Relaxed structures: I41/amd TiO2(112) on P-43m Cu3NbSe4(110)

3 cells of TiO2(112) on 2 of Cu3NbSe4(110), with [11-1] along [001]; the film is strained by +3.0% and −1.0% in the plane and −0.9% along its normal. The learned potential PET-MAD placed the film on the substrate, for up to three pairs of terminations. DFT then relaxed up to 6 Å on each side of the interface, with the rest of the substrate held and the rest of the film rigid, and the same atoms of each slab alone.

The interface (36 Cu, 12 Nb, 96 O, 48 Se and 48 Ti atoms), relaxed in r2SCAN+rVV10:
240
Lattice="5.6223 0 0 0 15.9021 0 0 0 57.6" pbc="T T F"
Se 4.296 0.237 7.184
Se 4.296 8.188 7.184
Cu 3.053 2.118 7.678
Cu 3.053 10.069 7.678
Cu 0.006 0.035 9.201
Se 1.396 5.998 9.155
Nb 2.812 7.944 9.153
Cu 0.006 7.986 9.201
Se 1.396 13.949 9.155
Nb 2.812 15.895 9.153
Se 1.383 2.058 9.293
Se 1.383 10.009 9.293
Cu 2.852 1.959 11.213
Se 4.225 3.978 11.169
Cu 2.759 5.951 11.15
Se 4.208 7.911 11.168
Cu 2.852 9.911 11.213
Se 4.225 11.929 11.169
Cu 2.759 13.902 11.15
Se 4.208 15.862 11.168
Se 1.397 1.975 13.165
Cu 0 3.976 13.165
Nb 2.811 3.976 13.165
Se 1.397 5.976 13.165
Se 1.397 9.926 13.165
Cu 0 11.927 13.165
Nb 2.811 11.927 13.165
Se 1.397 13.927 13.165
Se 4.226 0 15.14
Se 4.226 7.951 15.14
Cu 2.811 1.988 15.153
Se 4.226 3.976 15.165
Cu 2.811 5.963 15.153
Cu 2.811 9.939 15.153
Se 4.226 11.927 15.165
Cu 2.811 13.914 15.153
Cu 0 0 17.141
Nb 2.811 0 17.141
Se 1.397 2 17.141
Se 1.397 5.951 17.141
Cu 0 7.951 17.141
Nb 2.811 7.951 17.141
Se 1.397 9.951 17.141
Se 1.397 13.902 17.141
Se 4.226 0 19.141
Cu 2.811 1.988 19.128
Se 4.226 3.976 19.116
Cu 2.811 5.963 19.128
Se 4.226 7.951 19.141
Cu 2.811 9.939 19.128
Se 4.226 11.927 19.116
Cu 2.811 13.914 19.128
Se 1.397 1.975 21.116
Cu 0 3.976 21.116
Nb 2.811 3.976 21.116
Se 1.397 5.976 21.116
Se 1.397 9.926 21.116
Cu 0 11.927 21.116
Nb 2.811 11.927 21.116
Se 1.397 13.927 21.116
Se 4.226 0 23.092
Cu 2.811 1.988 23.104
Se 4.226 3.976 23.116
Cu 2.811 5.963 23.104
Se 4.226 7.951 23.092
Cu 2.811 9.939 23.104
Se 4.226 11.927 23.116
Cu 2.811 13.914 23.104
Cu 0 0 25.092
Nb 2.811 0 25.092
Se 1.397 2 25.092
Se 1.397 5.951 25.092
Cu 0 7.951 25.092
Nb 2.811 7.951 25.092
Se 1.397 9.951 25.092
Se 1.397 13.902 25.092
Cu 2.766 1.917 27.033
Se 4.115 3.946 27.032
Cu 2.893 13.889 27.036
Se 4.252 0.007 27.072
Cu 2.752 5.961 27.141
Se 4.193 7.955 27.109
Cu 2.82 10.019 27.143
Se 4.326 11.963 27.152
Se 1.191 1.835 28.883
Nb 2.624 3.756 28.981
Cu 5.455 3.835 29.039
Se 1.584 14.134 29.036
Se 1.306 5.858 29.13
Cu 0.201 12.131 29.053
Se 1.573 10.169 29.2
Nb 3.007 12.118 29.226
Cu 3.084 14.473 30.836
Cu 2.787 5.493 30.914
Se 3.975 3.411 30.956
Se 4.597 12.672 31.086
O 3.014 0.029 32.173
O 2.754 10.69 32.307
O 0.306 5.061 32.394
O 0.101 15.176 32.438
O 5.53 9.738 32.492
O 2.924 6.242 32.656
Ti 4.363 10.956 33.22
Ti 4.488 0.345 33.346
Ti 1.509 9.938 33.38
Ti 1.646 15.28 33.37
Ti 1.737 4.921 33.493
Ti 4.57 5.83 33.461
O 0.846 0.686 34.289
O 3.681 4.551 34.317
O 0.707 11.253 34.288
O 4.355 1.941 34.548
O 3.51 9.975 34.515
O 3.606 15.243 34.482
O 1.573 3.273 34.578
O 0.739 5.833 34.636
O 4.406 7.336 34.64
O 1.534 8.451 34.605
O 4.281 12.565 34.576
O 1.529 13.824 34.584
Ti 0.431 2.013 35.605
Ti 3.247 3.164 35.618
Ti 3.242 8.549 35.631
Ti 0.366 12.561 35.6
Ti 3.235 13.743 35.65
Ti 0.442 7.341 35.756
O 2.213 1.893 36.546
O 5.032 3.306 36.539
O 2.204 7.215 36.616
O 5.009 8.622 36.611
O 2.168 12.48 36.555
O 4.994 13.874 36.572
O 0.113 0.661 36.98
O 2.93 4.536 36.984
O 0.093 11.254 36.992
O 0.074 6.016 37.111
O 2.897 9.812 37.066
O 2.909 15.118 37.053
Ti 4.678 4.615 37.949
Ti 4.678 9.916 37.949
Ti 4.678 15.217 37.949
Ti 1.867 0.58 37.95
Ti 1.867 5.881 37.95
Ti 1.867 11.182 37.95
O 3.624 0.633 38.902
O 0.819 4.552 38.889
O 3.624 5.934 38.902
O 0.819 9.852 38.889
O 3.624 11.234 38.902
O 0.819 15.153 38.889
O 1.569 1.915 39.311
O 4.373 3.296 39.325
O 1.569 7.216 39.311
O 4.373 8.596 39.325
O 1.569 12.517 39.311
O 4.373 13.897 39.325
Ti 3.327 1.965 40.261
Ti 0.515 3.231 40.262
Ti 3.327 7.266 40.261
Ti 0.515 8.531 40.262
Ti 3.327 12.566 40.261
Ti 0.515 13.832 40.262
O 5.09 1.901 41.201
O 2.272 3.283 41.214
O 5.09 7.202 41.201
O 2.272 8.584 41.214
O 5.09 12.503 41.201
O 2.272 13.885 41.214
O 3.022 0.645 41.637
O 0.218 4.566 41.623
O 3.022 5.946 41.637
O 0.218 9.866 41.623
O 3.022 11.247 41.637
O 0.218 15.167 41.623
Ti 4.786 0.58 42.574
Ti 1.976 4.615 42.574
Ti 4.786 5.881 42.574
Ti 1.976 9.916 42.574
Ti 4.786 11.182 42.574
Ti 1.976 15.217 42.574
O 0.921 0.633 43.526
O 3.739 4.552 43.513
O 0.921 5.934 43.526
O 3.739 9.852 43.513
O 0.921 11.234 43.526
O 3.739 15.153 43.513
O 4.489 1.915 43.935
O 1.67 3.296 43.949
O 4.489 7.216 43.935
O 1.67 8.596 43.949
O 4.489 12.517 43.935
O 1.67 13.897 43.949
Ti 0.624 1.965 44.886
Ti 3.435 3.231 44.886
Ti 0.624 7.266 44.886
Ti 3.435 8.531 44.886
Ti 0.624 12.566 44.886
Ti 3.435 13.832 44.886
O 2.376 1.881 45.814
O 5.182 3.313 45.82
O 2.376 7.182 45.814
O 5.182 8.614 45.82
O 2.376 12.483 45.814
O 5.182 13.915 45.82
O 0.287 0.657 46.241
O 3.098 4.547 46.237
O 0.287 5.957 46.241
O 3.098 9.848 46.237
O 0.287 11.258 46.241
O 3.098 15.148 46.237
Ti 2.058 0.497 47.174
Ti 4.869 4.701 47.173
Ti 2.058 5.797 47.174
Ti 4.869 10.002 47.173
Ti 2.058 11.098 47.174
Ti 4.869 15.302 47.173
O 3.767 0.673 48.153
O 0.957 4.525 48.153
O 3.767 5.973 48.153
O 0.957 9.826 48.153
O 3.767 11.274 48.153
O 0.957 15.127 48.153
O 1.619 1.81 48.488
O 4.432 3.39 48.489
O 1.619 7.111 48.488
O 4.432 8.691 48.489
O 1.619 12.411 48.488
O 4.432 13.992 48.489
Ti 3.545 2.19 49.443
Ti 0.735 3.009 49.443
Ti 3.545 7.491 49.443
Ti 0.735 8.31 49.443
Ti 3.545 12.792 49.443
Ti 0.735 13.61 49.443
O 5.073 1.997 50.408
O 2.263 3.204 50.407
O 5.073 7.298 50.408
O 2.263 8.505 50.407
O 5.073 12.598 50.408
O 2.263 13.805 50.407

The strained slab of I41/amd TiO2(112) alone (96 O and 48 Ti atoms), relaxed in r2SCAN+rVV10:
144
Lattice="5.6223 0 0 0 15.9021 0 0 0 32" pbc="T T F"
O 2.976 0.524 7.005
O 0.166 4.65 7.002
O 2.976 5.826 7.006
O 0.166 9.951 7.002
O 2.975 11.126 7.006
O 0.166 15.251 7.003
Ti 4.51 0.362 7.96
Ti 1.699 4.807 7.959
Ti 4.51 5.663 7.96
Ti 1.699 10.108 7.959
Ti 4.51 10.964 7.96
Ti 1.699 15.408 7.959
O 0.834 0.689 8.95
O 3.646 4.474 8.944
O 0.834 5.99 8.95
O 3.646 9.775 8.944
O 3.645 15.076 8.944
O 0.834 11.29 8.95
O 4.316 1.883 9.239
O 1.503 3.284 9.238
O 4.316 7.184 9.239
O 1.503 8.584 9.238
O 4.316 12.485 9.238
O 1.503 13.885 9.238
Ti 0.385 2.018 10.239
Ti 3.195 3.149 10.238
Ti 0.385 7.319 10.239
Ti 3.195 8.45 10.238
Ti 0.386 12.619 10.239
Ti 3.196 13.751 10.238
O 2.166 1.885 11.177
O 4.976 3.28 11.18
O 2.166 7.186 11.177
O 4.976 8.581 11.18
O 2.167 12.486 11.177
O 4.976 13.881 11.18
O 0.076 0.647 11.599
O 2.891 4.524 11.593
O 0.076 5.948 11.599
O 2.891 9.825 11.593
O 0.076 11.249 11.599
O 2.891 15.126 11.593
Ti 1.834 0.565 12.534
Ti 4.646 4.6 12.533
Ti 1.834 5.866 12.534
Ti 4.646 9.901 12.533
Ti 1.834 11.167 12.534
Ti 4.646 15.202 12.533
O 3.591 0.618 13.486
O 0.787 4.537 13.473
O 3.591 5.919 13.486
O 0.787 9.837 13.473
O 3.591 11.219 13.486
O 0.787 15.138 13.473
O 1.537 1.901 13.895
O 4.341 3.281 13.909
O 1.537 7.201 13.895
O 4.341 8.581 13.909
O 1.537 12.502 13.895
O 4.341 13.882 13.909
Ti 3.295 1.95 14.845
Ti 0.483 3.216 14.846
Ti 3.295 7.251 14.845
Ti 0.483 8.516 14.846
Ti 3.295 12.552 14.845
Ti 0.483 13.817 14.846
O 5.058 1.886 15.785
O 2.24 3.268 15.798
O 5.058 7.187 15.785
O 2.24 8.569 15.798
O 5.058 12.488 15.785
O 2.24 13.87 15.798
O 2.989 0.63 16.221
O 0.185 4.551 16.207
O 2.989 5.931 16.221
O 0.185 9.851 16.207
O 2.989 11.232 16.221
O 0.185 15.152 16.207
Ti 4.754 0.565 17.158
Ti 1.943 4.6 17.157
Ti 4.754 5.866 17.158
Ti 1.943 9.901 17.157
Ti 4.754 11.167 17.158
Ti 1.943 15.202 17.157
O 0.888 0.618 18.11
O 3.706 4.537 18.097
O 0.888 5.919 18.11
O 3.706 9.837 18.097
O 0.888 11.219 18.11
O 3.706 15.138 18.097
O 4.456 1.901 18.519
O 1.638 3.281 18.533
O 4.456 7.201 18.519
O 1.638 8.581 18.533
O 4.456 12.502 18.519
O 1.638 13.882 18.533
Ti 0.592 1.95 19.469
Ti 3.402 3.216 19.47
Ti 0.592 7.251 19.469
Ti 3.402 8.516 19.47
Ti 0.592 12.552 19.469
Ti 3.402 13.817 19.47
O 2.343 1.866 20.398
O 5.149 3.298 20.404
O 2.343 7.167 20.398
O 5.149 8.599 20.404
O 2.343 12.468 20.398
O 5.149 13.9 20.404
O 0.255 0.642 20.825
O 3.066 4.532 20.82
O 0.255 5.942 20.825
O 3.066 9.833 20.82
O 0.255 11.243 20.825
O 3.066 15.133 20.82
Ti 2.026 0.481 21.758
Ti 4.837 4.686 21.757
Ti 2.026 5.782 21.758
Ti 4.837 9.986 21.757
Ti 2.026 11.083 21.758
Ti 4.837 15.287 21.757
O 3.734 0.658 22.737
O 0.924 4.51 22.736
O 3.734 5.958 22.737
O 0.924 9.811 22.736
O 3.734 11.259 22.737
O 0.924 15.112 22.736
O 1.587 1.795 23.072
O 4.399 3.376 23.073
O 1.587 7.096 23.072
O 4.399 8.676 23.073
O 1.587 12.396 23.072
O 4.399 13.977 23.073
Ti 3.512 2.175 24.027
Ti 0.702 2.994 24.027
Ti 3.512 7.476 24.027
Ti 0.702 8.295 24.027
Ti 3.512 12.777 24.027
Ti 0.702 13.595 24.027
O 5.041 1.982 24.992
O 2.23 3.189 24.991
O 5.041 7.283 24.992
O 2.23 8.489 24.991
O 5.041 12.584 24.992
O 2.23 13.79 24.991
